Relaxed structures: Al3Pt on amorphous HfSiO4

The learned potential PET-MAD made the oxide and the electrode by melting and quenching. DFT then relaxed the atoms toward forces of 0.1 eV/Å.

A periodic stack of oxide and electrode (Al56Hf19O76Pt19Si19), relaxed in r2SCAN:
189
Lattice="10.5 0 0 0 10.5 0 0 0 27.3531" pbc="T T T"
O 7.896 7.576 0.175
O 2.71 9.428 0.215
Si 0.136 1.831 0.256
O 5.664 9.294 0.468
O 4.806 6.638 0.692
Hf 10.126 7.781 0.665
O 4.114 4.248 1.086
Si 6.936 8.555 1.145
Hf 6.293 0.936 1.25
O 4.137 1.041 1.465
O 0.671 6.35 1.495
O 7.806 9.898 1.461
Hf 2.013 0.02 1.708
O 6.642 5.041 1.745
Si 5.073 5.456 1.741
O 0.219 1.436 1.823
O 0.141 9.376 1.78
O 8.063 1.687 2.331
O 5.87 2.574 2.467
Hf 3.947 2.692 2.524
O 6.72 7.823 2.587
Hf 7.723 3.66 2.727
O 9.528 4.511 2.699
O 9.202 7.084 2.701
Si 10.387 5.874 2.848
Hf 9.315 0.191 2.866
O 2.702 9.154 2.966
O 2.336 1.402 3.315
O 4.478 5.488 3.285
Si 8.008 7.753 3.629
O 8.492 9.21 4.015
O 0.791 6.01 4.152
Si 3.008 8.953 4.517
O 9.931 1.005 4.559
O 4.07 2.548 4.566
O 7.27 4.107 4.551
O 4.014 7.668 4.735
Si 3.03 1.345 4.811
Si 4.253 6.071 4.793
O 7.694 6.727 4.831
O 3.655 10.356 5.069
O 1.668 8.596 5.372
Si 7.068 5.387 5.487
O 3.001 5.379 5.609
O 5.509 5.701 5.745
O 1.948 1.57 6.047
Hf 1.349 6.766 5.966
O 9.969 3.678 6.243
Hf 10.359 1.766 6.252
O 10.008 6.377 6.541
O 7.774 5.008 6.94
Si 9.444 4.968 7.054
Al 3.183 4.737 7.38
Al 2.41 1.329 7.871
Al 8.519 0.49 8.035
Al 6.15 1.399 8.042
Pt 4.228 2.871 8.626
O 9.947 4.843 8.594
Al 6.618 4.051 8.716
Pt 2.496 6.728 8.681
Al 4.748 7.734 8.663
Al 1.716 9.245 8.799
Pt 6.511 9.469 8.782
Pt 0.287 1.074 9.113
Al 8.472 8.031 9.161
Al 4.157 10.371 9.207
Al 4.407 5.247 9.619
Al 0.156 6.382 9.562
Al 10.155 3.395 9.709
Pt 7.924 2.242 9.97
Pt 6.65 6.435 9.971
Al 2.44 2.206 10.432
Al 8.391 10.351 10.59
Al 5.465 1.899 10.701
Pt 10.408 8.809 10.677
Al 7.86 4.539 11.022
Al 2.759 8.14 11.027
Al 2.161 5.446 11.1
Al 6.117 8.59 11.186
Al 0.949 0.36 11.61
Pt 3.95 3.794 11.644
Al 8.581 7.037 11.703
Pt 10.279 4.931 11.76
Al 5.349 5.85 12.051
Al 4.264 10.295 12.052
Al 9.288 2.497 12.154
Pt 6.781 0.487 12.5
Al 0.632 7.261 12.595
Al 6.381 3.127 12.831
Pt 2.813 1.466 13.025
Al 1.515 3.696 13.143
Pt 4.349 7.96 13.131
Al 9.419 9.593 13.092
Al 8.373 4.734 13.705
Pt 0.073 1.253 13.86
Al 6.596 8.956 13.903
Al 4.083 3.863 14.13
Al 2.475 9.665 14.139
Al 5.043 1.289 14.433
Al 8.717 7.289 14.411
Al 8.159 1.468 14.5
Al 5.966 6.171 14.524
Al 2.482 6.741 14.533
Pt 0.438 8.288 14.922
Al 10.231 3.452 15.297
Al 2.067 1.815 15.469
Al 6.418 3.681 15.543
Pt 2.197 4.42 15.593
Al 4.478 8.151 15.798
Al 10.283 0.112 16.096
Pt 6.955 7.799 16.171
Al 8.212 5.514 16.521
Al 0.486 6.106 16.704
Al 7.123 10.191 16.74
Al 3.939 10.492 16.69
Pt 5.694 1.708 16.955
Al 1.836 8.605 17.031
Al 9.281 8.232 17.078
Al 4.29 3.869 17.159
Al 3.101 6.265 17.25
Al 8.024 2.324 17.3
Pt 9.861 3.978 17.628
Pt 1.77 0.553 17.747
Al 5.737 6.226 17.681
Al 1.75 3.243 17.859
Al 10.197 1.693 18.621
Al 3.858 1.669 18.698
Al 10.477 9.612 18.949
O 6.134 6.436 19.354
O 4.248 1.181 20.443
O 6.012 8.921 20.386
Si 6.392 7.343 20.626
O 10.361 9.016 20.758
O 8.025 7.374 20.988
O 5.649 3.951 21.231
O 8.477 3.658 21.272
O 2.567 5.625 21.363
O 6.88 1.607 21.486
Si 9.482 7.797 21.456
O 10.457 6.525 21.637
Hf 5.896 10.463 21.564
O 1.95 0.628 21.722
Si 3.306 1.456 21.747
Si 6.983 3.224 21.72
O 5.505 6.728 21.867
Hf 4.353 5.139 22.122
Si 1.146 5.532 22.129
O 9.804 1.253 22.321
O 3.242 2.956 22.329
O 0.66 3.973 22.276
Hf 0.461 10.188 22.568
O 4.298 0.517 22.813
Hf 9.428 3.028 22.916
O 9.299 8.656 22.903
O 6.772 9.476 23.05
O 7.235 3.518 23.351
O 1.492 5.842 23.705
O 1.481 8.911 23.847
Si 7.951 8.786 23.896
Hf 2.184 3.582 24.133
O 3.914 4.823 24.077
Si 4.157 0.908 24.445
O 2.635 1.502 24.526
O 7.832 7.281 24.456
O 0.158 0.358 24.615
O 8.559 1.912 24.69
O 5.278 1.976 24.733
O 0.105 3.715 24.718
Hf 1.348 7.308 25.147
O 8.314 9.781 25.133
Si 9.236 0.598 25.343
O 4.064 10.074 25.343
Hf 6.885 2.954 25.355
O 5.379 7.096 25.579
Hf 1.895 10.122 25.678
O 8.377 4.535 25.901
O 2.548 3.827 26.024
Hf 7.118 6.33 26.005
Si 10.015 4.448 26.073
O 5.945 4.608 26.053
Hf 3.987 5.083 26.31
O 10.422 6.021 26.251
O 2.798 6.66 26.364
O 0.403 8.645 26.397
Hf 4.102 8.296 26.645
O 9.473 0.913 26.907
O 6.747 1.868 27.037
O 1.548 1.164 27.146
O 10.351 3.405 27.303

A periodic stack of oxide and electrode (Al56Hf19O76Pt19Si19), relaxed in r2SCAN:
189
Lattice="10.5 0 0 0 10.5 0 0 0 27.0443" pbc="T T T"
Hf 10.068 4.369 0.066
O 5.346 0.476 0.311
O 1.524 3.989 0.345
O 2.762 10.004 0.257
O 1.957 7.154 0.413
O 9.064 0.61 0.459
O 3.978 4.888 0.481
O 7.768 8.392 0.819
O 3.601 2.254 0.878
Hf 5.997 9.122 0.898
Si 2.948 3.782 1.027
Hf 1.444 8.978 1.242
O 10.036 2.746 1.628
Hf 8.805 6.966 1.625
Si 9.873 1.157 1.745
O 6.185 3.51 1.818
Hf 5.341 1.8 2.015
O 9.725 5.102 2.034
O 0.722 0.324 2.091
O 6.751 0.29 2.345
O 7.175 5.991 2.286
O 2.912 3.918 2.638
O 10.387 8.037 2.583
O 5.101 8.685 2.619
Si 6.672 4.607 2.941
O 9.067 1.062 3.171
O 2.704 9.612 3.216
Si 7.807 0.07 3.545
Hf 9.788 3.753 3.529
O 8.286 9.013 3.613
O 7.867 3.832 3.713
Si 4.072 8.864 3.792
O 4.908 1.789 3.913
Si 2.147 3.826 4.031
O 5.475 4.844 4.023
O 1.216 2.44 4.067
O 0.984 4.952 4.131
Si 9.768 8.474 4.058
Hf 1.476 0.396 4.223
O 3.578 7.489 4.477
O 0.081 9.679 4.728
O 7.309 0.527 4.976
O 9.631 7.172 4.962
O 4.68 9.779 5.043
O 3.233 3.918 5.195
Si 4.743 4.504 5.414
Hf 5.741 1.361 5.726
O 9.694 4.109 5.653
O 2.442 0.107 5.916
Hf 0.182 5.866 6
Si 3.459 7.001 6.038
O 5.508 3.35 6.278
O 4.597 5.875 6.271
O 2.005 6.434 6.304
Si 3.759 9.847 6.457
O 3.679 8.329 6.961
O 4.741 0.359 7.271
Al 9.277 3.8 7.399
Al 7.934 1.498 7.878
Al 5.914 3.361 8.227
Pt 10.22 1.881 8.821
Pt 7.488 5.169 8.765
Al 9.813 6.199 8.78
Al 2.106 1.483 9.028
Al 7.368 7.553 8.971
Al 1.143 4.079 9.144
Al 4.611 0.946 9.159
Al 9.299 9.949 9.191
Pt 3.71 3.334 9.527
Al 5.046 5.604 9.52
Al 0.993 8.373 9.639
Al 4.815 8.204 9.915
Al 8.767 3.437 9.963
Al 7.015 1.452 10.327
Pt 2.961 9.801 10.341
Pt 7.14 9.445 10.461
Al 0.604 0.406 10.835
Pt 0.756 6.189 10.825
Al 2.863 5.033 11.156
Al 7.233 5.476 11.233
Al 9.106 7.86 11.256
Al 5.27 3.18 11.632
Al 5.059 10.45 11.648
Al 2.446 2.414 11.771
Al 2.799 7.685 11.869
Al 8.575 0.216 12.217
Pt 7.916 2.911 12.232
Al 9.652 4.784 12.191
Pt 4.947 5.955 12.238
Al 6.473 7.973 12.42
Al 2.494 10.337 12.816
Al 10.392 2.169 12.9
Al 0.5 6.905 13.175
Pt 1.3 4.264 13.322
Pt 4.182 1.613 13.517
Pt 8.465 6.644 13.534
Al 3.806 4.153 13.692
Al 6.698 4.812 13.779
Al 6.637 1.724 13.971
Pt 5.901 9.825 13.982
Al 0.139 10.199 14.104
Al 8.236 9.039 14.285
Al 4.467 7.617 14.383
Pt 2.02 8.421 14.411
Al 1.948 2.175 14.759
Al 9.867 4.846 15.009
Al 2.228 5.869 15.078
Al 3.838 10.188 15.353
Al 9.289 1.704 15.55
Pt 4.874 5.373 15.63
Al 10.097 7.596 15.637
Pt 7.547 3.396 15.69
Al 4.894 2.787 15.859
Al 7.178 6.534 15.879
Al 6.855 10.223 16.256
Pt 9.476 9.917 16.537
Al 1.565 9.906 16.662
Pt 5.3 8.226 16.991
Pt 2.905 1.616 17.058
Pt 0.768 5.839 17.102
Al 2.763 7.683 17.073
Al 2.733 4.242 17.381
Al 9.668 3.705 17.464
Al 0.466 1.528 17.609
Al 6.958 1.83 17.712
Al 7.806 8.366 17.773
Al 4.771 0.067 17.872
Al 6.74 4.45 17.868
Al 8.949 6.152 17.932
Al 4.719 6.037 18.156
Al 0.293 8.191 18.206
Al 4.634 2.738 18.702
O 0.753 8.719 19.929
O 0.299 1.009 20.12
O 4.768 2.87 20.65
O 10.305 3.6 20.796
Si 0.385 10.043 20.81
O 7.965 4.874 20.929
O 10.211 6.311 20.952
Si 0.567 2.255 21.21
O 2.175 2.478 21.192
Hf 6.148 4.326 21.415
Si 9.501 4.92 21.363
O 9.524 9.434 21.524
Si 3.684 2.216 21.693
O 3.938 0.642 21.936
Hf 0.816 7.63 21.905
O 4.951 5.711 22.009
O 1.441 9.877 22.046
O 2.852 7.931 22.082
O 0.005 1.564 22.573
O 1.603 5.884 22.847
O 9.663 4.852 23.003
O 3.974 3.043 23.067
Hf 3.317 9.729 23.101
O 6.807 3.886 23.209
Hf 3.626 6.485 23.211
O 7.206 0.029 23.316
Hf 8.832 9.36 23.34
O 7.617 7.798 23.544
O 1.304 3.431 23.652
Si 0.625 4.858 23.703
O 4.864 8.195 23.668
O 10.456 8.009 23.765
Hf 0.873 1.629 24.361
Si 6.284 7.84 24.449
O 2.257 0.115 24.542
O 4.861 0.391 24.625
Si 3.79 3.434 24.635
Si 6.465 0.179 24.729
O 3.534 5.041 24.73
O 9.65 0.129 24.797
O 2.563 7.432 24.918
Hf 6.715 4.402 25.076
O 6.024 6.344 25.073
O 0.459 5.337 25.238
O 2.721 2.444 25.371
O 5.183 3.189 25.447
O 6.584 9.16 25.459
O 7.398 1.235 25.598
Hf 0.612 7.416 25.687
O 10.078 2.324 25.82
Si 8.986 1.087 25.957
O 8.228 4.155 26.239
Hf 3.665 0.841 26.286
Hf 3.589 6.519 26.503
O 0.225 8.989 26.796
O 9.69 6.456 26.961
O 4.826 7.854 27.027

A periodic stack of oxide and electrode (Al56Hf19O76Pt19Si19), relaxed in r2SCAN:
189
Lattice="10.5 0 0 0 10.5 0 0 0 26.8476" pbc="T T T"
O 5.567 9.759 0.065
Hf 1.102 2.653 0.377
O 3.503 5.721 0.395
O 9.708 2.218 0.575
Hf 10.264 6.347 0.703
O 1.22 7.742 0.839
Si 2.096 9.106 0.854
O 8.098 9.821 0.875
O 5.63 7.37 1.317
Si 5.151 8.921 1.396
O 8.884 7.257 1.616
O 3.542 8.864 1.612
O 1.327 10.31 1.683
O 2.202 2.658 2.041
O 7.529 2.996 1.991
Hf 4.455 5.991 2.023
O 0.135 4.94 2.151
O 4.704 3.796 2.309
Hf 8.2 8.819 2.649
O 6.034 9.477 2.635
Si 6.301 3.68 2.795
O 4.457 1.346 2.876
Si 3.532 2.647 2.883
O 6.465 5.308 3.005
Si 0.616 10.408 3.18
O 9.992 9.273 3.297
O 10.358 1.337 3.381
O 3.247 6.45 3.458
Si 10.456 5.093 3.743
O 7.691 0.388 3.886
Hf 8.616 2.068 3.862
Hf 5.614 0.384 4.141
O 8.843 5.024 4.097
O 7.579 7.469 4.088
O 6.486 2.93 4.196
O 0.675 6.454 4.235
Si 7.455 5.912 4.268
O 1.782 10.272 4.311
O 3.208 3.113 4.397
O 0.624 3.851 4.605
Si 2.228 6.582 4.726
O 4.326 9.535 4.678
Si 2.841 9.512 5.283
Si 2.077 3.744 5.391
O 2.375 7.975 5.494
O 6.7 5.364 5.628
O 2.513 5.287 5.673
O 8.463 2.515 5.798
O 5.394 1.433 5.898
Hf 6.516 3.328 6.346
O 2.132 2.81 6.725
O 2.973 10.268 6.732
Hf 3.982 1.597 7.314
O 4.781 3.487 7.316
Al 6.606 6.219 7.446
Al 9.183 2.82 7.478
Al 1.147 3.249 8.345
Al 6.139 8.581 8.281
Al 3.424 9.319 8.388
Al 7.973 10.405 8.417
Al 10.071 5.609 8.495
Al 10.355 0.799 8.579
Al 2.324 5.512 8.65
Pt 4.35 6.89 8.609
Al 9.928 8.44 8.561
Pt 7.795 4.473 8.719
Al 5.069 4.465 8.942
Pt 5.527 0.395 9.011
Al 7.182 2.216 9.507
Pt 1.31 9.697 9.733
Al 2.41 7.578 10.128
Al 8.044 6.549 10.29
Al 3.344 0.823 10.36
Pt 1.042 1.869 10.52
Al 9.636 3.504 10.478
Pt 7.584 8.959 10.48
Al 2.766 3.731 10.65
Al 5.271 7.637 10.764
Pt 5.116 2.74 10.919
Al 0.632 5.801 11.066
Al 9.98 8.299 11.248
Al 9.373 0.525 11.31
Al 7.185 4.321 11.397
Al 5.59 10.236 11.613
Pt 3.359 9.1 11.863
Al 7.181 1.779 12.271
Al 1.494 0.165 12.483
Al 4.694 4.65 12.472
Pt 6.511 6.454 12.634
Al 1.129 2.954 12.77
Pt 9.054 3.219 13.005
Pt 2.248 5.273 13.03
Al 1.453 7.75 12.952
Al 7.542 8.776 13.02
Al 4.286 1.833 13.087
Al 4.108 7.137 13.326
Pt 10.058 9.373 13.549
Al 10.486 4.991 14.036
Pt 6.139 0.338 14.054
Al 7.817 4.992 14.221
Al 3.814 9.736 14.205
Al 10.165 1.301 14.451
Al 3.481 3.881 14.765
Al 2.301 1.439 14.909
Al 7.592 2.35 14.972
Al 9.201 7.592 15.103
Al 6.107 6.78 15.205
Al 8.189 10.11 15.246
Al 1.914 6.375 15.381
Al 1.439 9.199 15.586
Al 4.99 1.765 15.868
Pt 6.051 4.182 15.855
Pt 3.873 7.78 15.883
Al 5.572 9.491 16.174
Pt 10.181 5.732 16.341
Pt 9.084 1.384 16.861
Pt 2.595 2.944 16.986
Al 10.358 3.425 16.987
Al 4.089 5.323 16.98
Pt 7.599 8.259 16.992
Al 1.018 1.03 17.163
Al 7.823 5.685 17.214
Al 9.834 9.434 17.227
Al 7.419 3.015 17.704
Al 7.05 0.31 17.787
Al 1.592 5.175 17.829
Al 5.479 7.352 17.926
Al 4.729 2.702 18.254
Al 5.979 4.845 19.089
O 1.578 5.874 19.488
O 0.383 8.401 20.094
Si 0.69 6.84 20.39
O 5.955 10.025 20.549
O 3.241 0.444 20.703
O 9.832 6.035 20.748
O 8.662 9.773 20.683
O 6.117 4.899 21
O 0.597 0.276 21.146
O 1.8 2.715 21.164
Si 7.24 9.252 21.228
Si 10.187 9.435 21.168
Hf 7.96 5.697 21.296
Si 4.463 10.018 21.276
Si 1.946 1.125 21.422
O 7.175 7.632 21.422
O 4.044 8.465 21.351
O 1.514 6.785 21.863
O 3.328 5.092 22.045
Hf 1.447 4.471 22.085
O 8.561 3.976 22.167
O 10.068 8.674 22.606
Hf 5.088 4.38 22.66
O 4.673 0.136 22.773
O 8.188 1.316 22.842
Hf 3.515 7.226 22.79
O 7.026 9.586 22.843
O 5.942 2.671 22.98
O 2.142 1.024 23.127
O 10.496 2.542 23.093
Si 8.865 2.707 23.1
O 5.281 6.294 23.282
O 0.128 5.404 23.42
O 7.867 6.225 23.519
O 2.183 8.796 23.488
Hf 6.401 0.936 23.691
Hf 0.643 7.461 23.772
Hf 6.588 7.836 23.771
O 2.081 3.596 23.86
Si 1.305 2.165 23.99
O 4.659 8.495 24.226
O 2.413 6.447 24.401
Hf 3.392 10.041 24.507
O 8.555 3.242 24.656
O 4.54 4.097 24.74
Hf 9.104 5.274 24.709
O 4.61 1.286 25.014
O 7.328 8.602 25.406
O 1.109 1.628 25.457
O 10.084 6.92 25.455
O 7.334 0.776 25.589
Hf 2.775 4.914 25.625
Si 4.642 2.753 25.746
O 2.488 9.64 26.214
O 0.945 4.496 26.411
Si 7.161 9.867 26.435
O 3.206 2.981 26.476
O 5.99 2.971 26.587
Hf 8.032 2.919 26.721
O 8.648 4.866 26.651

A periodic stack of oxide and electrode (Al56Hf19O76Pt19Si19), relaxed in r2SCAN:
189
Lattice="10.5 0 0 0 10.5 0 0 0 26.7539" pbc="T T T"
Hf 3.702 5.285 0.106
O 5.612 5.606 0.232
Si 6.262 7.068 0.181
Si 0.316 1.917 0.345
O 9.21 2.017 0.298
O 0.762 0.348 0.513
O 3.826 3.365 0.466
O 9.769 6.716 0.636
O 1.685 4.826 0.919
O 3.607 10.295 0.913
O 6.635 2.62 0.962
Hf 4.918 1.631 1.092
Si 8.178 2.774 1.301
O 8.666 4.287 1.408
Hf 0.995 6.581 1.424
O 9.528 9.133 1.422
O 6.92 7.353 1.669
O 0.804 2.528 1.809
Si 0.359 9.898 1.766
O 1.65 8.776 1.916
O 3.588 5.59 2.248
Si 3.219 9.408 2.233
Hf 2.646 3.584 2.343
Hf 8.536 6.05 2.306
O 6.084 0.457 2.413
O 4.348 8.315 2.432
O 3.663 1.974 2.606
O 8.436 1.893 2.763
O 10.453 6.092 3.123
O 0.263 0.151 3.201
Si 7.119 1.071 3.487
Hf 6.01 8.2 3.554
O 7.663 4.944 3.712
O 2.929 10.097 3.701
Hf 0.02 2.314 3.808
O 8.065 7.567 3.845
O 1.367 3.817 3.937
Si 3.886 5.756 3.887
O 5.258 6.524 4.208
O 3.849 4.153 4.263
O 7.666 10.221 4.268
O 2.532 6.435 4.505
O 6.613 2.072 4.61
O 9.509 3.556 4.985
O 0.01 8.056 5.02
O 5.128 9.287 4.957
O 1.362 1.524 5.079
Si 8.242 4.571 5.144
Hf 0.904 9.958 5.094
Hf 0.84 5.683 5.209
Si 8.958 7.566 5.192
Si 3.817 10.18 5.17
O 4.164 1.195 5.628
O 9.098 5.982 5.644
Hf 2.903 2.881 5.656
O 9.671 0.175 5.835
Si 8.141 10.148 5.853
O 2.584 9.613 6.079
O 7.188 4.126 6.24
O 8.15 8.542 6.216
O 1.672 4.283 6.437
Hf 6.193 2.457 6.547
O 7.091 0.43 6.809
O 4.452 3.387 6.973
Al 1.244 3.982 8.237
Al 0.489 6.519 8.245
Al 1.721 1.4 8.449
Al 7.16 0.305 8.713
Al 9.557 1.894 8.728
Al 4.646 3.986 8.739
Al 7.123 7.73 8.922
Pt 4.974 6.479 8.952
Al 3.428 8.456 9.211
Pt 7.094 2.744 9.295
Al 9.363 4.443 9.37
Al 2.689 5.734 9.713
Al 5.05 1.442 9.973
Al 6.886 5.214 9.973
Al 8.876 9.449 10.021
Pt 9.19 6.966 10.1
Pt 2.948 0.157 10.168
Pt 5.7 9.327 10.205
Al 2.769 2.918 10.486
Al 1.105 7.822 10.462
Al 0.487 0.446 10.599
Pt 0.25 3.001 11.08
Al 8.631 1.64 11.236
Al 4.747 6.829 11.311
Al 7.42 7.663 11.751
Al 8.938 5.074 11.934
Al 6.427 3.013 11.971
Al 6.32 0.128 12.217
Al 1.274 4.969 12.306
Pt 4.192 1.815 12.437
Pt 1.395 9.37 12.399
Al 4.07 4.412 12.482
Al 3.794 9.862 12.452
Pt 6.417 5.395 12.677
Al 10.17 7.511 12.687
Al 1.712 1.412 12.762
Pt 5.512 8.304 13.188
Al 9.989 2.884 13.493
Al 2.987 7.564 13.522
Pt 7.869 1.492 13.618
Al 9.899 10.488 13.652
Pt 9.828 5.459 14.241
Pt 2.72 5.247 14.362
Al 7.416 9.536 14.403
Al 7.715 3.927 14.492
Al 7.545 6.737 14.529
Al 5.566 1.502 14.643
Al 3.088 2.74 14.632
Pt 9.543 8.325 14.981
Al 1.473 9.516 14.986
Al 5.183 5.077 15.06
Pt 0.862 1.558 15.222
Al 0.853 4.054 15.542
Al 1.213 6.888 15.6
Al 5.036 8.464 15.595
Al 9.087 0.146 16.561
Pt 4.62 2.77 16.602
Pt 6.553 10.453 16.557
Al 3.164 5.063 16.909
Al 7.146 2.359 16.975
Al 7.806 8.073 16.959
Pt 5.756 6.509 17.085
Al 7.646 4.917 17.188
Al 4.122 0.47 17.308
Al 9.968 5.763 17.34
Al 2.719 8.723 17.27
Al 2.272 2.544 17.429
Al 1.115 0.291 17.46
Al 9.95 2.785 17.497
Al 10.32 8.499 17.788
Al 5.473 8.89 18.19
Pt 1.611 6.706 18.319
Al 5.409 4.246 18.425
Al 3.98 6.855 18.762
Al 1.147 4.357 19.069
O 10.092 8.628 19.726
O 5.011 3.761 20.172
Si 1.009 7.721 20.315
O 8.024 10.144 20.335
O 0.066 0.678 20.433
O 6.259 1.482 20.488
Si 9.571 9.921 20.606
O 1.411 4.256 20.898
O 1.89 8.88 21.082
O 2.753 1.518 21.237
Si 5.984 2.908 21.204
Si 6.857 0.227 21.296
O 5.791 9.516 21.538
O 0.28 6.855 21.566
Hf 3.256 3.373 21.682
O 7.367 3.621 21.652
Hf 1.459 0.208 21.755
O 9.915 9.469 22.137
O 3.72 5.254 22.343
O 4.996 2.705 22.476
Hf 0.638 5.054 22.641
O 7.383 0.67 22.757
O 4.966 7.427 22.902
Si 6.011 8.637 22.89
O 7.536 8.124 22.989
Hf 9.457 7.747 23.074
O 9.197 5.696 23.153
O 2.018 3.489 23.429
Si 4.735 5.903 23.377
O 10.072 3.408 23.538
Hf 7.822 4.185 23.462
O 0.994 1.015 23.553
O 6.124 5.201 23.749
O 1.337 6.387 23.995
Si 0.843 2.512 24.088
O 5.589 9.616 24.156
O 2.817 8.665 24.635
Hf 6.882 0.891 24.676
O 7.49 2.743 24.725
O 3.797 6.075 24.812
O 10.048 8.312 24.838
Si 2.434 7.119 24.891
O 0.945 2.512 25.738
Hf 4.242 9.59 25.697
O 7.979 10.219 25.761
O 5.137 0.927 25.885
O 7.456 7.249 25.89
Hf 8.869 8.558 26.325
O 2.286 6.965 26.52
O 5.1 8.138 26.577

A periodic stack of oxide and electrode (Al56Hf19O76Pt19Si19), relaxed in r2SCAN:
189
Lattice="10.5 0 0 0 10.5 0 0 0 27.6488" pbc="T T T"
Hf 8.529 5.95 0.121
O 9.983 2.621 0.304
O 1.46 9.886 0.306
O 4.339 8.395 0.448
O 7.11 4.619 0.466
Si 5.827 3.701 0.789
O 4.411 4.606 0.942
O 9.464 10.356 1.383
Hf 1.05 6.623 1.502
O 7.649 7.178 1.641
O 3.15 6.546 1.697
O 9.834 5.641 1.947
Hf 7.869 9.157 1.898
Si 1.757 9.887 1.909
Hf 9.898 1.742 2.023
Si 4.644 8.972 1.979
O 6.04 9.819 1.956
O 5.921 2.941 2.193
O 1.816 4.516 2.18
Si 3.372 5.01 2.206
O 3.307 9.823 2.34
O 0.94 8.568 2.425
O 1.14 0.695 2.669
O 8.123 1.737 2.859
O 4.914 7.825 3.073
Si 7.029 2.824 3.386
O 7.724 4.29 3.534
O 0.146 2.763 3.605
O 4.05 4.731 3.63
Hf 8.034 6.261 3.558
O 1.332 6.572 3.611
O 8.88 8.4 3.571
Hf 0.47 4.735 3.88
Hf 0.178 7.983 4.441
O 6.291 2.292 4.721
O 9.659 6.091 4.716
Hf 1.308 1.383 4.755
O 6.787 6.8 4.903
Hf 5.053 7.655 5.037
O 1.904 4.346 5.145
O 3.188 1.675 5.22
Si 3.43 4.908 5.178
O 4.625 9.628 5.199
O 0.897 9.864 5.199
O 3.567 6.472 5.504
Hf 4.865 2.191 6.041
O 0.161 1.813 6.181
O 4.346 4.048 6.178
O 0.574 7.838 6.516
Si 4.252 9.659 6.769
Si 1.038 9.438 6.93
O 2.684 9.495 7.052
O 5.08 8.321 7.234
O 4.818 0.568 7.399
Al 10.244 1.982 7.873
Al 0.288 6.828 8.102
Al 0.855 4.259 8.448
Al 8.233 6.845 8.85
Al 5.703 7.757 8.847
Al 8.602 3.862 8.996
Al 4.753 0.916 9.236
Al 6.083 5.175 9.184
Al 0.122 10.137 9.254
Al 1.971 1.949 9.426
Al 8.346 1.003 9.557
Pt 6.368 2.725 9.612
Al 2.262 5.776 10.065
Pt 1.208 8.057 10.149
Al 2.772 9.898 10.062
Al 4.016 3.538 10.17
Al 7.646 9.05 10.579
Pt 5.044 9.187 10.817
Al 0.034 4.222 11.011
Pt 7.963 5.294 11.05
Pt 10.435 1.637 11.101
Al 9.686 7.194 11.157
Al 6.267 0.864 11.44
Al 5.72 6.557 11.448
Al 8.217 2.871 11.591
Al 2.985 7.876 12.016
Al 2.258 2.216 12.072
Al 0.605 9.596 12.221
Pt 1.307 5.867 12.467
Al 3.597 4.828 12.647
Al 3.646 10.471 12.637
Al 8.937 0.507 12.685
Pt 8.686 8.536 13.01
Al 6.737 4.482 13.235
Al 9.225 5.652 13.243
Al 5.998 8.622 13.179
Al 4.537 2.42 13.462
Pt 6.963 1.949 13.596
Al 0.841 3.923 13.941
Pt 0.761 1.437 13.983
Pt 5.228 6.323 13.955
Pt 2.163 9.153 14.262
Al 2.651 6.673 14.543
Al 0.082 7.724 14.597
Pt 5.103 10.462 14.635
Al 9.129 2.289 14.836
Al 7.566 10.172 14.809
Al 7.618 7.2 14.912
Al 2.843 0.85 15.315
Al 3.435 3.835 15.53
Al 4.325 8.371 15.665
Al 0.344 10.22 15.763
Al 9.193 4.894 15.926
Al 5.491 1.937 16.048
Al 6.311 5.108 16.035
Pt 1.157 5.312 16.027
Al 0.995 2.575 16.469
Pt 8.879 9.024 16.549
Pt 7.596 2.987 16.604
Pt 4.011 5.914 16.612
Al 10.259 7.036 17.327
Pt 3.322 2.008 17.431
Pt 7.86 6.574 17.415
Al 7.672 0.632 17.53
Al 6.614 8.718 17.588
Al 2.311 10.123 17.856
Al 5.086 3.695 18.023
Al 4.965 0.27 18.141
Al 2.326 4.287 18.063
Al 2.235 7.005 18.08
Pt 4.216 8.461 18.126
Al 9.608 2.327 18.154
Al 10.127 10.16 18.418
Al 5.647 6.374 18.5
Al 8.016 4.493 18.652
O 9.93 9.607 20.232
O 5.379 6.198 20.351
O 8.002 4.643 20.548
Hf 3.456 5.427 20.451
O 7.987 7.536 20.661
O 1.617 1.614 21.221
O 3.402 3.633 21.225
Si 9.194 8.447 21.166
Hf 10.368 0.83 21.461
O 4.258 1.093 21.515
O 2.114 6.207 21.636
Si 3.055 2.153 21.709
O 9.312 2.46 21.743
Si 8.989 4.027 21.708
Hf 6.869 6.16 21.714
O 10.387 7.576 21.812
O 10.296 4.928 21.93
Si 0.669 6.256 22.331
O 8.616 9.533 22.297
O 7.899 4.396 22.947
O 5.301 5.804 22.997
O 6.067 9.651 23.04
O 6.776 1.99 23.143
O 0.407 0.163 23.241
Hf 5.212 0.864 23.235
O 7.434 7.362 23.214
O 3.153 2.184 23.415
Si 7.493 8.949 23.352
Si 7.247 3.276 23.996
O 0.783 6.323 23.952
O 3.324 4.653 24.252
Si 4.885 5.151 24.395
Si 2.672 3.224 24.605
O 5.899 3.88 24.638
Si 0.861 10.307 24.728
O 1.08 3.275 24.786
O 7.969 9.276 24.882
O 2.454 10.292 24.952
O 8.372 2.917 25.09
O 4.949 0.873 25.271
O 0.306 8.838 25.355
O 4.899 5.912 25.827
Hf 0.845 6.854 25.812
O 0.019 0.738 25.85
O 5.633 8.788 25.927
O 3.289 2.774 26.036
Hf 10.062 3.117 26.034
O 2.743 7.788 26.051
Si 7.202 8.555 26.135
Hf 3.835 9.591 26.277
O 9.888 5.13 26.424
O 7.639 7.019 26.389
Si 4.466 1.795 26.544
O 5.632 2.655 27.236
Hf 10.095 9.682 27.172
O 1.859 5.85 27.305
Hf 3.775 6.563 27.283
O 7.971 9.313 27.409
O 3.91 0.64 27.516
O 10.293 7.569 27.61
